Relaxed structures from a DFT study of P2 adsorbed on Al-terminated Al3Ta(110)

They can include metastable forms and reference structures, such as a clean host or a free molecule. Learned potentials proposed many of the starting structures, and made any amorphous part.

A slab (Al66P2Ta18), relaxed in rev-vdW-DF2 with the first 48 atoms held:
86
Lattice="10.8783 0 0 -2.7196 12.8247 0 0 0 22.5" pbc="T T F"
Al 1.36 2.138 6
Al 4.079 2.138 6
Al 6.799 2.138 6
Al 9.518 2.138 6
Al -1.36 6.412 6
Al 1.36 6.412 6
Al 4.079 6.412 6
Al 6.799 6.412 6
Al -1.36 10.687 6
Al 1.36 10.687 6
Al 4.079 10.687 6
Al 6.799 10.687 6
Al 0 0 7.36
Ta 2.72 0 7.36
Al 5.439 0 7.36
Ta 8.159 0 7.36
Ta 0 4.275 7.36
Al 2.72 4.275 7.36
Ta 5.439 4.275 7.36
Al 8.159 4.275 7.36
Al 0 8.55 7.36
Ta 2.72 8.55 7.36
Al 5.439 8.55 7.36
Ta 8.159 8.55 7.36
Al 1.36 2.138 8.72
Al 4.079 2.138 8.72
Al 6.799 2.138 8.72
Al 9.518 2.138 8.72
Al -1.36 6.412 8.72
Al 1.36 6.412 8.72
Al 4.079 6.412 8.72
Al 6.799 6.412 8.72
Al -1.36 10.687 8.72
Al 1.36 10.687 8.72
Al 4.079 10.687 8.72
Al 6.799 10.687 8.72
Ta 0 0 10.079
Al 2.72 0 10.079
Ta 5.439 0 10.079
Al 8.159 0 10.079
Al 0 4.275 10.079
Ta 2.72 4.275 10.079
Al 5.439 4.275 10.079
Ta 8.159 4.275 10.079
Ta 0 8.55 10.079
Al 2.72 8.55 10.079
Ta 5.439 8.55 10.079
Al 8.159 8.55 10.079
Al 1.355 2.143 11.402
Al 4.083 2.142 11.403
Al 6.804 2.121 11.44
Al 9.513 2.121 11.441
Al -1.36 6.407 11.409
Al 1.359 6.412 11.409
Al 4.079 6.419 11.409
Al 6.799 6.412 11.41
Al -1.364 10.682 11.403
Al 1.363 10.683 11.401
Al 4.084 10.703 11.441
Al 6.793 10.704 11.44
Ta 2.719 0 12.749
Ta 0.005 4.277 12.782
Ta 5.433 4.285 12.788
Ta 2.713 8.548 12.782
Ta 8.163 8.54 12.788
Ta 8.158 0 12.877
Al 5.408 0.002 12.957
Al 8.159 4.244 13.01
Al 2.718 4.285 12.996
Al 0 8.539 12.996
Al 5.438 8.581 13.011
Al -2.69 12.823 12.957
Al 1.412 2.137 14.033
Al 4.024 2.138 14.034
Al -1.357 6.408 14.047
Al 1.359 6.412 14.046
Al 4.075 6.417 14.047
Al 6.798 6.412 14.049
Al -1.306 10.688 14.034
Al 1.305 10.688 14.032
Al 6.633 2.165 14.108
Al 9.682 2.167 14.106
Al 3.913 10.657 14.106
Al 6.963 10.659 14.108
P 8.16 1.111 15.522
P 5.436 11.711 15.523

A slab (Al66P2Ta18), relaxed in rev-vdW-DF2 with the first 48 atoms held:
86
Lattice="10.8783 0 0 -2.7196 12.8247 0 0 0 22.5" pbc="T T F"
Al 1.36 2.138 6
Al 4.079 2.138 6
Al 6.799 2.138 6
Al 9.518 2.138 6
Al -1.36 6.412 6
Al 1.36 6.412 6
Al 4.079 6.412 6
Al 6.799 6.412 6
Al -1.36 10.687 6
Al 1.36 10.687 6
Al 4.079 10.687 6
Al 6.799 10.687 6
Al 0 0 7.36
Ta 2.72 0 7.36
Al 5.439 0 7.36
Ta 8.159 0 7.36
Ta 0 4.275 7.36
Al 2.72 4.275 7.36
Ta 5.439 4.275 7.36
Al 8.159 4.275 7.36
Al 0 8.55 7.36
Ta 2.72 8.55 7.36
Al 5.439 8.55 7.36
Ta 8.159 8.55 7.36
Al 1.36 2.138 8.72
Al 4.079 2.138 8.72
Al 6.799 2.138 8.72
Al 9.518 2.138 8.72
Al -1.36 6.412 8.72
Al 1.36 6.412 8.72
Al 4.079 6.412 8.72
Al 6.799 6.412 8.72
Al -1.36 10.687 8.72
Al 1.36 10.687 8.72
Al 4.079 10.687 8.72
Al 6.799 10.687 8.72
Ta 0 0 10.079
Al 2.72 0 10.079
Ta 5.439 0 10.079
Al 8.159 0 10.079
Al 0 4.275 10.079
Ta 2.72 4.275 10.079
Al 5.439 4.275 10.079
Ta 8.159 4.275 10.079
Ta 0 8.55 10.079
Al 2.72 8.55 10.079
Ta 5.439 8.55 10.079
Al 8.159 8.55 10.079
Al 1.36 2.133 11.395
Al 9.519 2.131 11.395
Al -1.36 6.417 11.395
Al 1.36 6.419 11.395
Al -1.36 10.687 11.42
Al 1.355 10.693 11.416
Al 4.079 10.687 11.414
Al 6.803 10.682 11.416
Al 4.085 2.154 11.456
Al 6.794 2.152 11.455
Al 4.084 6.398 11.455
Al 6.794 6.396 11.456
Ta 5.439 4.275 12.744
Ta 2.706 0.016 12.797
Ta 8.172 0.003 12.8
Ta 0 4.275 12.775
Ta 2.707 8.547 12.8
Ta 8.173 8.534 12.797
Al 2.707 4.277 12.872
Al 8.171 4.272 12.873
Al -0.001 8.569 13.006
Al 5.441 8.563 13.014
Al 2.718 12.812 13.014
Al 8.16 12.806 13.006
Al 1.341 2.125 14.033
Al 9.536 2.122 14.035
Al -1.341 6.425 14.033
Al 1.343 6.428 14.035
Al -1.36 10.687 14.062
Al 1.355 10.687 14.066
Al 4.079 10.687 14.067
Al 6.804 10.688 14.066
Al 4.085 2.073 14.186
Al 6.795 2.071 14.187
Al 4.084 6.479 14.187
Al 6.793 6.477 14.187
P 4.342 4.275 15.259
P 6.537 4.275 15.259
